Relaxed structures from a DFT study of interstitial N at the 1/2⟨111⟩ 71° mixed dislocation in Mo (Im-3m)

They can include metastable forms and reference structures, such as a clean host or a free molecule. Learned potentials proposed many of the starting structures, and made any amorphous part.

The defect in the dipole's cell (Mo609N), relaxed in PBEsol with the first 414 atoms held:
610
Lattice="37.2058 0 -0.4518 1.2365 31.0146 0.4354 0 0 8.1315" pbc="T T T"
Mo 36.503 13.11 -0.17
Mo 32.927 1.933 -0.083
Mo 28.993 4.07 -0.117
Mo 36.82 4.25 -0.085
Mo 21.181 4.267 -0.144
Mo 25.13 6.333 -0.12
Mo 32.86 6.316 -0.112
Mo 17.371 6.608 -0.111
Mo 28.992 8.49 -0.117
Mo 36.648 8.634 -0.127
Mo 21.357 8.67 -0.1
Mo 32.789 10.741 -0.128
Mo 25.204 10.775 -0.101
Mo 21.506 13.174 -0.055
Mo 13.905 9.036 0.001
Mo 17.725 11.089 -0.047
Mo 14.124 13.567 0.037
Mo 17.855 15.637 0.018
Mo 10.41 11.468 0.111
Mo 10.399 15.875 0.106
Mo 6.924 9.01 0.228
Mo 6.688 13.537 0.182
Mo 2.95 15.581 0.2
Mo 3.434 6.584 0.337
Mo 3.089 11.046 0.273
Mo 3.693 2.279 0.429
Mo 7.634 4.643 0.438
Mo 38.205 30.953 0.424
Mo 7.77 0.3 0.521
Mo 15.705 0.194 0.643
Mo 11.747 2.535 0.604
Mo 19.779 2.158 0.719
Mo 15.888 4.507 0.737
Mo 11.963 6.821 0.708
Mo 35.222 15.301 0.719
Mo 35.569 2.031 0.842
Mo 31.592 4.093 0.797
Mo 23.794 4.17 0.767
Mo 27.705 6.286 0.785
Mo 35.445 6.386 0.794
Mo 19.969 6.503 0.786
Mo 31.546 8.502 0.784
Mo 23.896 8.584 0.795
Mo 16.336 8.886 0.841
Mo 27.727 10.72 0.792
Mo 35.31 10.815 0.764
Mo 20.198 10.967 0.831
Mo 31.505 12.939 0.774
Mo 16.582 13.432 0.902
Mo 5.072 28.987 0.946
Mo 9.275 9.206 1.041
Mo 12.848 11.391 0.952
Mo 9.16 13.642 1.036
Mo 12.898 15.846 0.98
Mo 16.654 17.957 0.961
Mo 9.136 18.08 1.014
Mo 5.331 20.204 1.024
Mo 12.914 20.298 0.997
Mo 1.457 22.284 1.022
Mo 16.745 22.435 0.993
Mo 9.094 22.517 1.004
Mo 5.196 24.632 0.994
Mo 12.935 24.733 1.003
Mo 1.182 26.657 0.961
Mo 16.847 26.849 1.021
Mo 9.049 26.926 0.991
Mo 12.955 29.146 1.013
Mo 5.542 11.198 1.137
Mo 5.418 15.718 1.07
Mo 1.664 17.777 1.082
Mo 6.079 6.699 1.244
Mo 1.978 8.735 1.219
Mo 1.771 13.242 1.159
Mo 2.253 4.361 1.279
Mo 2.436 0.066 1.365
Mo 6.379 2.417 1.367
Mo 10.411 0.344 1.469
Mo 10.405 4.759 1.465
Mo 18.37 0.067 1.57
Mo 14.434 2.425 1.569
Mo 37.691 15.438 1.589
Mo 26.396 4.1 1.68
Mo 34.199 4.157 1.712
Mo 18.549 4.379 1.656
Mo 30.28 6.28 1.691
Mo 22.553 6.41 1.687
Mo 14.726 6.717 1.691
Mo 26.442 8.519 1.693
Mo 34.1 8.553 1.686
Mo 18.83 8.77 1.719
Mo 30.258 10.707 1.687
Mo 22.694 10.862 1.719
Mo 34.012 13.005 1.66
Mo 15.277 11.234 1.798
Mo 19.039 13.299 1.776
Mo 11.562 9.219 1.891
Mo 11.65 13.653 1.893
Mo 7.902 15.827 1.942
Mo 15.384 15.757 1.855
Mo 11.649 18.09 1.903
Mo 15.437 20.244 1.889
Mo 7.852 20.278 1.916
Mo 3.993 22.384 1.915
Mo 11.648 22.529 1.905
Mo 7.78 24.703 1.9
Mo 15.511 24.686 1.909
Mo 3.821 26.769 1.873
Mo 11.648 26.949 1.905
Mo 7.714 29.086 1.871
Mo 15.577 29.082 1.937
Mo 7.973 11.368 1.982
Mo 4.231 13.387 2.03
Mo 4.138 17.908 1.959
Mo 0.83 6.478 2.149
Mo 4.482 8.855 2.097
Mo 0.609 10.919 2.105
Mo 1.02 2.149 2.216
Mo 4.919 4.491 2.198
Mo 8.834 6.815 2.218
Mo 35.532 30.827 2.206
Mo 5.109 0.192 2.293
Mo 9.07 2.532 2.331
Mo 13.05 0.301 2.416
Mo 17.114 2.289 2.507
Mo 13.177 4.653 2.495
Mo 36.503 13.11 2.54
Mo 32.927 1.933 2.628
Mo 28.993 4.07 2.593
Mo 36.82 4.25 2.625
Mo 21.181 4.267 2.567
Mo 25.13 6.333 2.59
Mo 32.86 6.316 2.599
Mo 17.371 6.608 2.6
Mo 28.992 8.49 2.594
Mo 36.648 8.634 2.584
Mo 21.357 8.67 2.61
Mo 32.789 10.741 2.583
Mo 25.204 10.775 2.61
Mo 13.905 9.036 2.712
Mo 17.725 11.089 2.663
Mo 21.506 13.174 2.656
Mo 14.124 13.567 2.748
Mo 17.855 15.637 2.729
Mo 2.414 28.87 2.735
Mo 10.41 11.467 2.822
Mo 10.399 15.875 2.816
Mo 6.629 18.014 2.839
Mo 14.158 18.044 2.789
Mo 2.826 20.1 2.846
Mo 10.383 20.311 2.812
Mo 6.541 22.465 2.813
Mo 14.199 22.5 2.805
Mo 2.604 24.541 2.802
Mo 10.36 24.739 2.807
Mo 6.441 26.862 2.786
Mo 14.244 26.919 2.819
Mo 10.339 29.147 2.796
Mo 6.924 9.01 2.939
Mo 6.688 13.537 2.893
Mo 2.95 15.581 2.911
Mo 18.212 28.98 2.86
Mo 3.434 6.584 3.047
Mo 3.089 11.046 2.983
Mo 3.693 2.279 3.139
Mo 7.634 4.643 3.148
Mo 38.205 30.953 3.135
Mo 7.77 0.3 3.232
Mo 11.747 2.535 3.315
Mo 15.705 0.194 3.353
Mo 19.779 2.158 3.43
Mo 15.888 4.507 3.448
Mo 11.963 6.821 3.419
Mo 35.222 15.301 3.429
Mo 31.592 4.093 3.508
Mo 23.794 4.17 3.477
Mo 27.705 6.286 3.495
Mo 35.445 6.386 3.505
Mo 19.969 6.503 3.497
Mo 31.546 8.502 3.495
Mo 23.896 8.584 3.505
Mo 27.727 10.72 3.502
Mo 35.31 10.815 3.475
Mo 20.198 10.967 3.542
Mo 31.505 12.939 3.485
Mo 35.569 2.031 3.553
Mo 16.336 8.886 3.552
Mo 16.582 13.432 3.612
Mo 12.848 11.391 3.662
Mo 9.16 13.642 3.746
Mo 12.898 15.846 3.691
Mo 16.654 17.957 3.672
Mo 9.136 18.08 3.725
Mo 5.331 20.204 3.735
Mo 12.914 20.298 3.707
Mo 1.457 22.284 3.732
Mo 16.745 22.435 3.704
Mo 9.094 22.517 3.714
Mo 5.196 24.632 3.704
Mo 12.935 24.733 3.714
Mo 1.182 26.657 3.671
Mo 16.847 26.849 3.732
Mo 9.049 26.926 3.701
Mo 5.072 28.987 3.657
Mo 12.955 29.146 3.724
Mo 9.274 9.205 3.752
Mo 5.542 11.198 3.848
Mo 5.418 15.718 3.78
Mo 1.664 17.777 3.792
Mo 1.978 8.735 3.929
Mo 1.771 13.242 3.869
Mo 2.253 4.361 3.99
Mo 6.079 6.699 3.954
Mo 2.436 0.066 4.075
Mo 6.379 2.417 4.078
Mo 10.411 0.344 4.179
Mo 10.405 4.759 4.176
Mo 18.37 0.067 4.28
Mo 14.434 2.425 4.279
Mo 37.691 15.438 4.299
Mo 26.396 4.1 4.39
Mo 34.199 4.157 4.423
Mo 18.549 4.379 4.367
Mo 30.28 6.28 4.402
Mo 22.553 6.41 4.398
Mo 14.726 6.717 4.402
Mo 26.442 8.519 4.404
Mo 34.1 8.553 4.396
Mo 18.83 8.77 4.429
Mo 30.258 10.707 4.397
Mo 22.694 10.862 4.429
Mo 34.012 13.005 4.37
Mo 15.277 11.234 4.509
Mo 19.039 13.299 4.487
Mo 11.562 9.219 4.602
Mo 11.65 13.653 4.603
Mo 15.384 15.757 4.565
Mo 11.649 18.09 4.613
Mo 15.437 20.244 4.6
Mo 7.852 20.278 4.627
Mo 3.993 22.384 4.626
Mo 11.648 22.529 4.616
Mo 7.78 24.703 4.61
Mo 15.511 24.686 4.619
Mo 3.821 26.769 4.584
Mo 11.648 26.949 4.616
Mo 7.714 29.086 4.581
Mo 15.577 29.082 4.647
Mo 7.973 11.368 4.693
Mo 4.231 13.387 4.741
Mo 7.902 15.827 4.653
Mo 4.138 17.908 4.669
Mo 4.482 8.855 4.808
Mo 0.609 10.919 4.816
Mo 1.02 2.149 4.926
Mo 4.919 4.491 4.909
Mo 0.83 6.478 4.86
Mo 8.834 6.815 4.928
Mo 35.532 30.827 4.917
Mo 5.109 0.192 5.004
Mo 9.07 2.532 5.041
Mo 13.05 0.301 5.126
Mo 17.114 2.289 5.218
Mo 13.177 4.653 5.205
Mo 32.927 1.933 5.338
Mo 28.993 4.07 5.304
Mo 36.82 4.25 5.336
Mo 21.181 4.267 5.277
Mo 25.13 6.333 5.301
Mo 32.86 6.316 5.309
Mo 17.371 6.608 5.31
Mo 28.992 8.49 5.304
Mo 36.648 8.634 5.294
Mo 21.357 8.67 5.321
Mo 32.788 10.741 5.293
Mo 25.204 10.775 5.32
Mo 36.503 13.11 5.251
Mo 13.905 9.036 5.422
Mo 17.725 11.089 5.374
Mo 21.506 13.174 5.366
Mo 17.855 15.637 5.439
Mo 2.414 28.87 5.445
Mo 10.41 11.467 5.532
Mo 14.124 13.567 5.459
Mo 10.399 15.875 5.527
Mo 14.158 18.044 5.5
Mo 10.383 20.311 5.522
Mo 6.541 22.465 5.524
Mo 14.199 22.5 5.516
Mo 2.604 24.541 5.512
Mo 10.36 24.739 5.518
Mo 6.441 26.862 5.497
Mo 14.244 26.919 5.529
Mo 10.339 29.147 5.507
Mo 6.924 9.01 5.649
Mo 6.688 13.537 5.603
Mo 2.95 15.581 5.621
Mo 6.629 18.014 5.55
Mo 2.826 20.1 5.556
Mo 18.212 28.98 5.57
Mo 3.089 11.046 5.694
Mo 3.693 2.279 5.85
Mo 3.434 6.584 5.758
Mo 38.205 30.953 5.845
Mo 7.77 0.3 5.942
Mo 7.634 4.642 5.859
Mo 11.747 2.535 6.025
Mo 15.705 0.194 6.064
Mo 19.779 2.158 6.14
Mo 11.963 6.821 6.129
Mo 35.222 15.301 6.14
Mo 31.592 4.093 6.218
Mo 23.794 4.17 6.188
Mo 15.888 4.507 6.158
Mo 27.705 6.286 6.206
Mo 35.445 6.386 6.215
Mo 19.969 6.503 6.207
Mo 31.546 8.502 6.205
Mo 23.896 8.584 6.216
Mo 27.727 10.72 6.213
Mo 35.31 10.815 6.185
Mo 31.505 12.939 6.195
Mo 35.569 2.031 6.263
Mo 16.336 8.886 6.262
Mo 20.198 10.967 6.252
Mo 16.582 13.432 6.323
Mo 12.848 11.39 6.373
Mo 12.898 15.846 6.401
Mo 16.654 17.957 6.382
Mo 9.136 18.08 6.435
Mo 5.331 20.204 6.445
Mo 12.914 20.298 6.418
Mo 1.457 22.284 6.443
Mo 16.745 22.435 6.415
Mo 9.094 22.517 6.425
Mo 5.196 24.632 6.415
Mo 12.935 24.733 6.424
Mo 1.182 26.657 6.382
Mo 16.847 26.849 6.442
Mo 9.049 26.926 6.412
Mo 5.072 28.987 6.367
Mo 12.955 29.146 6.434
Mo 9.274 9.206 6.463
Mo 9.16 13.642 6.457
Mo 5.418 15.718 6.491
Mo 1.664 17.777 6.503
Mo 1.978 8.735 6.64
Mo 5.542 11.198 6.558
Mo 1.771 13.242 6.58
Mo 2.253 4.361 6.7
Mo 6.079 6.699 6.665
Mo 2.436 0.066 6.786
Mo 6.379 2.417 6.789
Mo 10.411 0.344 6.89
Mo 10.405 4.758 6.887
Mo 18.37 0.067 6.991
Mo 14.434 2.425 6.99
Mo 37.691 15.438 7.009
Mo 26.396 4.1 7.101
Mo 34.199 4.157 7.134
Mo 18.549 4.379 7.078
Mo 30.28 6.28 7.113
Mo 22.553 6.41 7.109
Mo 14.726 6.717 7.113
Mo 26.442 8.519 7.115
Mo 34.1 8.553 7.107
Mo 18.83 8.77 7.14
Mo 30.258 10.707 7.108
Mo 22.694 10.862 7.14
Mo 34.012 13.005 7.081
Mo 15.277 11.234 7.22
Mo 19.039 13.299 7.198
Mo 11.562 9.219 7.313
Mo 11.65 13.653 7.314
Mo 15.384 15.757 7.276
Mo 11.649 18.09 7.324
Mo 15.437 20.244 7.311
Mo 7.852 20.278 7.338
Mo 3.993 22.384 7.337
Mo 11.648 22.529 7.327
Mo 7.78 24.703 7.321
Mo 15.511 24.686 7.33
Mo 3.821 26.769 7.295
Mo 11.648 26.949 7.327
Mo 7.714 29.086 7.292
Mo 7.973 11.368 7.404
Mo 7.902 15.827 7.364
Mo 4.138 17.908 7.38
Mo 15.577 29.082 7.358
Mo 4.482 8.855 7.519
Mo 0.609 10.919 7.527
Mo 4.231 13.387 7.452
Mo 1.02 2.149 7.637
Mo 4.919 4.491 7.62
Mo 0.83 6.478 7.571
Mo 8.834 6.815 7.639
Mo 35.532 30.827 7.627
Mo 5.109 0.192 7.715
Mo 13.05 0.301 7.837
Mo 9.07 2.532 7.752
Mo 17.114 2.289 7.929
Mo 13.177 4.653 7.916
Mo 14.158 18.044 8.211
Mo 10.383 20.311 8.233
Mo 6.541 22.465 8.235
Mo 14.199 22.5 8.227
Mo 2.604 24.541 8.223
Mo 10.36 24.739 8.229
Mo 6.441 26.862 8.208
Mo 14.244 26.919 8.24
Mo 2.414 28.87 8.156
Mo 10.339 29.147 8.218
Mo 6.629 18.014 8.261
Mo 2.826 20.1 8.267
Mo 18.212 28.98 8.281
Mo 32.74 15.194 -0.156
Mo 25.063 1.936 -0.143
Mo 28.992 12.925 -0.116
Mo 25.253 15.251 -0.078
Mo 21.597 17.713 0.002
Mo 21.8 22.246 0.06
Mo 25.922 24.304 0.097
Mo 22.094 26.64 0.135
N 27.674 23.245 0.167
Mo 26.214 28.591 0.242
Mo 22.272 30.951 0.221
Mo 30.288 26.298 0.347
Mo 30.233 30.681 0.335
Mo 34.273 28.611 0.432
Mo 35.093 19.826 0.649
Mo 34.574 24.323 0.555
Mo 31.484 17.372 0.746
Mo 27.684 1.875 0.781
Mo 23.986 13.058 0.823
Mo 27.742 15.163 0.799
Mo 27.78 19.596 0.815
Mo 31.335 21.845 0.75
Mo 20.318 15.507 0.89
Mo 24.052 17.573 0.872
Mo 20.438 20.049 0.949
Mo 24.295 22.118 0.918
Mo 20.673 24.517 0.997
Mo 24.763 26.519 1.072
Mo 20.862 28.861 1.072
Mo 28.911 28.492 1.223
Mo 24.939 30.821 1.157
Mo 29.131 24.194 1.283
Mo 32.875 30.727 1.277
Mo 33.029 26.392 1.371
Mo 36.953 28.742 1.363
Mo 37.549 19.974 1.514
Mo 37.212 24.433 1.452
Mo 22.429 2.037 1.642
Mo 33.953 17.487 1.603
Mo 33.703 22.016 1.554
Mo 30.302 1.876 1.708
Mo 26.482 12.97 1.705
Mo 30.242 15.142 1.677
Mo 26.511 17.433 1.733
Mo 30.228 19.547 1.659
Mo 26.752 22.03 1.729
Mo 22.783 15.376 1.761
Mo 19.132 17.842 1.838
Mo 22.906 19.92 1.82
Mo 19.282 22.349 1.884
Mo 23.27 24.409 1.895
Mo 19.46 26.753 1.932
Mo 27.494 26.35 2.049
Mo 23.526 28.732 2.003
Mo 27.592 30.716 2.097
Mo 31.588 28.504 2.192
Mo 31.856 24.217 2.319
Mo 35.732 26.532 2.309
Mo 36.155 22.165 2.4
Mo 36.409 17.634 2.468
Mo 32.66 19.664 2.507
Mo 25.064 1.936 2.567
Mo 28.992 12.926 2.594
Mo 32.74 15.192 2.554
Mo 25.255 15.252 2.633
Mo 28.993 17.356 2.592
Mo 29.061 21.751 2.64
Mo 21.597 17.714 2.712
Mo 25.358 19.782 2.672
Mo 17.946 20.157 2.777
Mo 21.806 22.248 2.765
Mo 18.088 24.609 2.81
Mo 22.095 26.641 2.844
Mo 25.901 24.327 2.857
Mo 22.273 30.951 2.932
Mo 26.215 28.586 2.95
Mo 30.234 30.683 3.047
Mo 30.292 26.306 3.11
Mo 34.27 28.608 3.143
Mo 34.58 24.322 3.267
Mo 35.093 19.826 3.359
Mo 27.684 1.876 3.492
Mo 23.986 13.058 3.533
Mo 27.741 15.161 3.508
Mo 31.483 17.378 3.455
Mo 27.782 19.611 3.522
Mo 31.348 21.831 3.462
Mo 20.318 15.507 3.6
Mo 24.05 17.57 3.577
Mo 24.295 22.118 3.625
Mo 20.436 20.049 3.658
Mo 20.671 24.517 3.708
Mo 24.757 26.512 3.779
Mo 20.861 28.86 3.783
Mo 28.725 24.212 3.893
Mo 28.906 28.486 3.922
Mo 24.94 30.823 3.867
Mo 32.876 30.727 3.987
Mo 33.024 26.387 4.087
Mo 36.952 28.743 4.073
Mo 37.55 19.974 4.225
Mo 37.209 24.434 4.163
Mo 33.952 17.488 4.313
Mo 33.706 22.017 4.264
Mo 30.302 1.877 4.419
Mo 22.429 2.036 4.353
Mo 26.482 12.97 4.416
Mo 30.242 15.142 4.387
Mo 26.512 17.436 4.438
Mo 30.228 19.544 4.373
Mo 26.705 21.954 4.442
Mo 22.782 15.376 4.473
Mo 19.133 17.843 4.549
Mo 22.904 19.919 4.523
Mo 19.281 22.348 4.594
Mo 23.266 24.412 4.604
Mo 19.46 26.752 4.642
Mo 23.532 28.728 4.712
Mo 27.483 26.364 4.759
Mo 27.593 30.716 4.807
Mo 31.589 28.51 4.906
Mo 31.828 24.201 5.041
Mo 35.733 26.534 5.019
Mo 36.154 22.164 5.112
Mo 36.408 17.634 5.179
Mo 32.663 19.661 5.218
Mo 25.065 1.935 5.278
Mo 28.992 12.925 5.304
Mo 32.74 15.193 5.264
Mo 25.254 15.253 5.343
Mo 28.991 17.35 5.297
Mo 29.044 21.79 5.313
Mo 21.597 17.714 5.422
Mo 25.34 19.742 5.372
Mo 17.945 20.156 5.488
Mo 21.795 22.247 5.476
Mo 25.905 24.284 5.519
Mo 18.088 24.61 5.521
Mo 22.094 26.638 5.556
Mo 22.273 30.949 5.643
Mo 26.214 28.583 5.664
Mo 30.254 26.261 5.785
Mo 30.234 30.682 5.755
Mo 34.271 28.609 5.852
Mo 34.576 24.322 5.969
Mo 35.095 19.825 6.069
Mo 27.685 1.875 6.202
Mo 23.985 13.057 6.244
Mo 27.741 15.163 6.22
Mo 31.481 17.37 6.164
Mo 27.791 19.588 6.224
Mo 31.341 21.81 6.174
Mo 20.318 15.506 6.311
Mo 24.052 17.572 6.291
Mo 24.26 22.115 6.329
Mo 20.436 20.048 6.37
Mo 20.668 24.515 6.418
Mo 24.76 26.504 6.489
Mo 20.862 28.859 6.493
Mo 28.623 24.2 6.616
Mo 28.906 28.497 6.63
Mo 24.939 30.821 6.576
Mo 32.877 30.728 6.7
Mo 33.031 26.394 6.79
Mo 36.954 28.743 6.783
Mo 37.549 19.974 6.936
Mo 37.21 24.433 6.875
Mo 33.951 17.486 7.023
Mo 33.701 22.018 6.98
Mo 30.302 1.877 7.129
Mo 22.429 2.037 7.063
Mo 26.483 12.971 7.126
Mo 30.243 15.139 7.097
Mo 30.239 19.526 7.082
Mo 26.649 21.862 7.092
Mo 22.782 15.374 7.183
Mo 26.511 17.434 7.153
Mo 22.902 19.918 7.238
Mo 19.133 17.843 7.26
Mo 19.281 22.349 7.306
Mo 23.268 24.416 7.324
Mo 19.46 26.752 7.352
Mo 23.529 28.728 7.423
Mo 27.503 26.399 7.491
Mo 27.593 30.717 7.518
Mo 31.587 28.502 7.607
Mo 31.859 24.215 7.728
Mo 35.729 26.531 7.728
Mo 36.154 22.164 7.821
Mo 36.409 17.634 7.889
Mo 32.665 19.655 7.932
Mo 28.992 17.35 8.014
Mo 29.045 21.733 8.01
Mo 25.349 19.763 8.098
Mo 17.946 20.157 8.199
Mo 18.088 24.61 8.232
